Relaxed structures: R-3m RbErO2(0001) on R-3m NaTmS2(10-14)

12 cells of RbErO2(0001) on 4 of NaTmS2(10-14), with [5-1-40] along [3-2-1-1]; the film is strained by +4.6% and −2.9% in the plane and −0.4% along its normal. The learned potential PET-MAD placed the film on the substrate, for up to three pairs of terminations. DFT then relaxed up to 6 Å on each side of the interface, with the rest of the substrate held and the rest of the film rigid, and the same atoms of each slab alone.

The interface (36 Er, 28 Na, 72 O, 36 Rb, 56 S and 28 Tm atoms), relaxed in r2SCAN+rVV10:
256
Lattice="3.896 7.9459 0 -11.6881 7.9459 0 0 0 53.76" pbc="T T F"
S -5.841 6.443 7.089
S -1.945 6.443 7.089
S 1.951 6.443 7.089
S -5.841 14.389 7.089
Na -3.893 4.378 7.219
Na 0.002 4.378 7.219
Na -7.79 12.323 7.219
Na -3.893 12.324 7.219
S -1.947 2.208 7.3
S -9.739 10.154 7.3
S -5.843 10.154 7.3
S -1.947 10.154 7.3
Tm 0.001 0.276 7.387
Tm -7.791 8.222 7.387
Tm -3.895 8.222 7.387
Tm 0.001 8.222 7.387
S 0 0.431 10.036
Tm -1.948 2.361 10.034
Na -5.845 6.289 10.028
Na -1.949 6.289 10.028
Na 1.947 6.289 10.028
S -7.792 8.377 10.036
S -3.896 8.377 10.036
S 0 8.377 10.036
Tm -9.741 10.307 10.034
Tm -5.844 10.307 10.034
Tm -1.948 10.307 10.034
Na -5.845 14.235 10.028
S -3.897 4.237 10.127
S -0.001 4.237 10.127
S -7.793 12.183 10.127
S -3.897 12.183 10.127
S -1.948 2.413 12.803
S -9.74 10.359 12.803
S -5.844 10.359 12.803
S -1.948 10.359 12.803
Na 0 0.305 12.886
Tm -3.896 4.278 12.886
Tm 0 4.278 12.886
Na -7.792 8.251 12.886
Na -3.896 8.251 12.886
Na 0 8.251 12.886
Tm -7.792 12.224 12.886
Tm -3.896 12.224 12.886
S -5.844 6.143 12.97
S -1.948 6.143 12.97
S 1.948 6.143 12.97
S -5.844 14.089 12.97
S -3.896 4.323 15.584
S 0 4.323 15.584
S -7.792 12.269 15.584
S -3.896 12.269 15.584
Na -1.948 2.215 15.668
Tm -5.844 6.188 15.668
Tm -1.948 6.188 15.668
Tm 1.948 6.188 15.668
Na -9.74 10.161 15.668
Na -5.844 10.161 15.668
Na -1.948 10.161 15.668
Tm -5.844 14.134 15.668
S 0 0.107 15.751
S -7.792 8.053 15.751
S -3.896 8.053 15.751
S 0 8.053 15.751
Tm 0 0.152 18.449
Na -3.896 4.125 18.449
Na 0 4.125 18.449
S -5.844 6.233 18.365
S -1.948 6.233 18.365
S 1.948 6.233 18.365
Tm -7.792 8.098 18.449
Tm -3.896 8.098 18.449
Tm 0 8.098 18.449
Na -7.792 12.071 18.449
Na -3.896 12.071 18.449
S -5.844 14.179 18.365
S -1.948 2.018 18.532
S -9.74 9.963 18.532
S -5.844 9.963 18.532
S -1.948 9.963 18.532
S -0.002 0.208 21.17
Tm -1.953 2.046 21.238
S -7.789 8.154 21.16
S -3.892 8.156 21.171
S -0.001 8.155 21.179
Tm -9.737 9.993 21.237
Tm -5.839 9.997 21.244
Tm -1.95 9.997 21.242
S 0.003 3.949 21.267
S -3.898 3.953 21.261
Na -5.846 6.072 21.259
Na -1.94 6.073 21.268
Na 1.951 6.071 21.28
S -7.789 11.895 21.297
S -3.901 11.898 21.289
Na -5.852 14.017 21.276
Tm -3.9 4.097 23.834
Tm 0.003 4.053 23.84
Tm -7.789 11.996 23.884
Tm -3.899 12.039 23.874
S -1.96 2.196 23.97
Na -7.792 7.931 23.963
Na -3.869 7.913 24.019
Na 3.878 7.953 24.023
S -9.738 10.115 23.961
S -5.83 10.122 23.986
S -1.947 10.148 23.988
Na 0.006 7.936 24.086
S -5.847 5.839 24.19
S -1.931 5.804 24.233
S 1.951 5.797 24.272
S -5.86 13.774 24.255
Rb -2.794 3.688 27.734
Rb 0.419 5.08 27.729
Rb -8.665 7.6 27.714
Rb -5.428 8.976 27.722
Rb -2.157 10.29 27.734
Rb -8.008 14.262 27.712
O -4.868 3.953 29.541
O -1.629 5.283 29.55
O 1.616 6.608 29.545
O -10.717 7.924 29.534
O -7.47 9.248 29.531
O -4.223 10.574 29.535
O 1.219 3.408 29.647
O -2.026 2.078 29.655
O -7.87 6.045 29.659
O -4.623 7.373 29.66
O -1.374 8.695 29.661
O -7.22 12.67 29.652
Er -3.711 5.575 30.627
Er -0.466 6.902 30.64
Er 2.786 8.224 30.622
Er -9.553 9.548 30.61
Er -6.309 10.871 30.622
Er -3.061 12.195 30.625
Er -0.768 3.567 30.752
Er -6.619 7.538 30.752
Er -3.374 8.863 30.755
Er -0.122 10.189 30.757
Er -9.215 12.835 30.75
Er -5.97 14.16 30.755
O 0.111 1.777 31.792
O -5.739 5.749 31.799
O -2.491 7.077 31.804
O -8.694 7.803 31.846
O 0.759 8.401 31.802
O -5.447 9.126 31.849
O -8.334 11.046 31.791
O -5.089 12.369 31.797
O -8.043 14.423 31.848
O -2.848 3.828 31.854
O 0.4 5.151 31.854
O -2.2 10.45 31.851
Rb -1.934 2.036 33.909
Rb 1.313 3.36 33.909
Rb -4.856 4.022 33.909
Rb -1.609 5.346 33.909
Rb -7.778 6.009 33.909
Rb 1.638 6.671 33.909
Rb -4.531 7.333 33.909
Rb -10.7 7.995 33.909
Rb -1.284 8.657 33.909
Rb -7.453 9.319 33.909
Rb -4.206 10.644 33.909
Rb -7.128 12.63 33.909
O -0.758 3.58 36.007
O -3.679 5.566 36.007
O -0.433 6.891 36.007
O -6.601 7.553 36.007
O 2.814 8.215 36.007
O -3.355 8.877 36.007
O -9.524 9.539 36.007
O -0.108 10.201 36.007
O -6.277 10.863 36.007
O -3.03 12.188 36.007
O -9.199 12.85 36.007
O -5.952 14.174 36.007
Er 0.123 1.815 37.128
Er -2.799 3.802 37.128
Er 0.447 5.126 37.128
Er -5.721 5.788 37.128
Er -2.475 7.113 37.128
Er -8.643 7.775 37.128
Er 0.772 8.437 37.128
Er -5.397 9.099 37.128
Er -2.15 10.423 37.128
Er -8.319 11.086 37.128
Er -5.072 12.41 37.128
Er -7.994 14.396 37.128
O -1.919 2.037 38.249
O 1.328 3.362 38.249
O -4.841 4.024 38.249
O -1.594 5.348 38.249
O -7.763 6.01 38.249
O 1.652 6.673 38.249
O -4.516 7.335 38.249
O -10.685 7.997 38.249
O -1.27 8.659 38.249
O -7.438 9.321 38.249
O -4.192 10.646 38.249
O -7.114 12.632 38.249
Rb -0.743 3.581 40.347
Rb -3.665 5.567 40.347
Rb -0.419 6.892 40.347
Rb -6.587 7.554 40.347
Rb 2.828 8.216 40.347
Rb -3.341 8.878 40.347
Rb -9.509 9.54 40.347
Rb -0.094 10.202 40.347
Rb -6.263 10.864 40.347
Rb -3.016 12.189 40.347
Rb -9.185 12.851 40.347
Rb -5.938 14.175 40.347
O 0.155 1.852 42.446
O -2.735 3.774 42.395
O 0.511 5.098 42.395
O -5.689 5.825 42.446
O -2.442 7.149 42.446
O -8.579 7.747 42.395
O 0.805 8.473 42.446
O -5.332 9.071 42.395
O -2.086 10.396 42.395
O -8.286 11.122 42.446
O -5.04 12.446 42.446
O -7.93 14.369 42.395
Er -4.805 4.036 43.525
Er -1.558 5.36 43.525
Er 1.688 6.684 43.525
Er -10.649 8.009 43.525
Er -7.402 9.333 43.525
Er -4.156 10.658 43.525
Er -1.871 2.03 43.666
Er 1.375 3.355 43.666
Er -7.715 6.003 43.666
Er -4.469 7.328 43.666
Er -1.222 8.652 43.666
Er -7.066 12.625 43.666
O -3.557 5.529 44.657
O -0.31 6.853 44.657
O 2.937 8.178 44.657
O -9.401 9.502 44.657
O -6.154 10.826 44.657
O -2.907 12.15 44.657
O -0.701 3.647 44.771
O -6.545 7.62 44.771
O -3.298 8.944 44.771
O -0.051 10.268 44.771
O -9.142 12.917 44.771
O -5.895 14.241 44.771
Rb -2.759 3.943 46.61
Rb 0.488 5.267 46.61
Rb -8.603 7.915 46.61
Rb -5.356 9.24 46.61
Rb -2.11 10.564 46.61
Rb -7.954 14.537 46.61

The strained slab of R-3m RbErO2(0001) alone (36 Er, 72 O and 36 Rb atoms), relaxed in r2SCAN+rVV10:
144
Lattice="3.896 7.9459 0 -11.6881 7.9459 0 0 0 32" pbc="T T F"
Rb -2.793 3.677 6.633
Rb 0.454 5.006 6.633
Rb -8.638 7.653 6.633
Rb -5.39 8.974 6.633
Rb -2.146 10.304 6.633
Rb -7.988 14.273 6.633
O -4.843 3.955 8.396
O -1.596 5.279 8.396
O 1.65 6.604 8.396
O -10.687 7.928 8.396
O -7.44 9.252 8.396
O -4.194 10.577 8.396
O -1.998 2.077 8.517
O 1.248 3.402 8.516
O -7.843 6.051 8.516
O -4.596 7.375 8.516
O -1.349 8.7 8.516
O -7.193 12.672 8.516
Er -3.692 5.579 9.498
Er -0.446 6.903 9.499
Er 2.801 8.227 9.499
Er -9.536 9.552 9.499
Er -6.289 10.876 9.498
Er -3.043 12.201 9.499
Er -0.751 3.567 9.628
Er -6.595 7.54 9.629
Er -3.348 8.864 9.628
Er -0.102 10.189 9.628
Er -9.192 12.837 9.629
Er -5.946 14.162 9.628
O 0.135 1.779 10.66
O -2.822 3.831 10.713
O 0.425 5.156 10.713
O -5.709 5.751 10.66
O -2.462 7.076 10.659
O -8.666 7.804 10.713
O 0.784 8.4 10.66
O -5.419 9.128 10.713
O -2.172 10.453 10.713
O -8.307 11.049 10.66
O -5.06 12.373 10.66
O -8.016 14.426 10.714
Rb -1.9 2.039 12.782
Rb 1.347 3.363 12.782
Rb -4.822 4.026 12.782
Rb -1.575 5.35 12.782
Rb -7.744 6.012 12.782
Rb 1.672 6.674 12.782
Rb -4.497 7.336 12.782
Rb -10.666 7.998 12.782
Rb -1.25 8.661 12.782
Rb -7.419 9.323 12.782
Rb -4.172 10.647 12.782
Rb -7.094 12.634 12.782
O -0.723 3.583 14.88
O -3.646 5.569 14.88
O -0.399 6.894 14.88
O -6.567 7.556 14.88
O 2.848 8.218 14.88
O -3.321 8.88 14.88
O -9.489 9.542 14.88
O -0.074 10.205 14.88
O -6.243 10.867 14.88
O -2.996 12.191 14.88
O -9.165 12.853 14.88
O -5.918 14.178 14.88
Er 0.157 1.819 16.001
Er -2.765 3.805 16.001
Er 0.481 5.129 16.001
Er -5.687 5.792 16.001
Er -2.441 7.116 16.001
Er -8.609 7.778 16.001
Er 0.806 8.44 16.001
Er -5.363 9.102 16.001
Er -2.116 10.427 16.001
Er -8.285 11.089 16.001
Er -5.038 12.413 16.001
Er -7.96 14.4 16.001
O -1.885 2.041 17.122
O 1.362 3.365 17.122
O -4.807 4.027 17.122
O -1.56 5.352 17.122
O -7.729 6.014 17.122
O 1.686 6.676 17.122
O -4.482 7.338 17.122
O -10.651 8 17.122
O -1.236 8.662 17.122
O -7.404 9.324 17.122
O -4.158 10.649 17.122
O -7.08 12.635 17.122
Rb -0.709 3.584 19.22
Rb -3.631 5.571 19.22
Rb -0.385 6.895 19.22
Rb -6.553 7.557 19.22
Rb 2.862 8.219 19.22
Rb -3.307 8.881 19.22
Rb -9.475 9.543 19.22
Rb -0.06 10.206 19.22
Rb -6.229 10.868 19.22
Rb -2.982 12.192 19.22
Rb -9.151 12.854 19.22
Rb -5.904 14.179 19.22
O 0.189 1.855 21.319
O -2.701 3.777 21.269
O 0.545 5.102 21.269
O -5.655 5.828 21.319
O -2.408 7.152 21.319
O -8.545 7.75 21.269
O 0.838 8.477 21.319
O -5.298 9.075 21.269
O -2.052 10.399 21.269
O -8.252 11.125 21.319
O -5.005 12.45 21.319
O -7.896 14.372 21.269
Er -4.771 4.039 22.399
Er -1.524 5.364 22.399
Er 1.722 6.688 22.399
Er -10.615 8.012 22.399
Er -7.368 9.336 22.399
Er -4.122 10.661 22.399
Er -1.837 2.034 22.539
Er 1.409 3.358 22.539
Er -7.681 6.007 22.539
Er -4.435 7.331 22.539
Er -1.188 8.655 22.539
Er -7.032 12.628 22.539
O -3.523 5.532 23.53
O -0.276 6.857 23.53
O 2.971 8.181 23.53
O -9.367 9.505 23.53
O -6.12 10.829 23.53
O -2.873 12.154 23.53
O -0.666 3.65 23.644
O -6.511 7.623 23.644
O -3.264 8.947 23.644
O -0.017 10.271 23.644
O -9.108 12.92 23.644
O -5.861 14.245 23.644
Rb -2.725 3.946 25.483
Rb 0.522 5.27 25.483
Rb -8.569 7.919 25.483
Rb -5.322 9.243 25.483
Rb -2.076 10.567 25.483
Rb -7.92 14.54 25.483
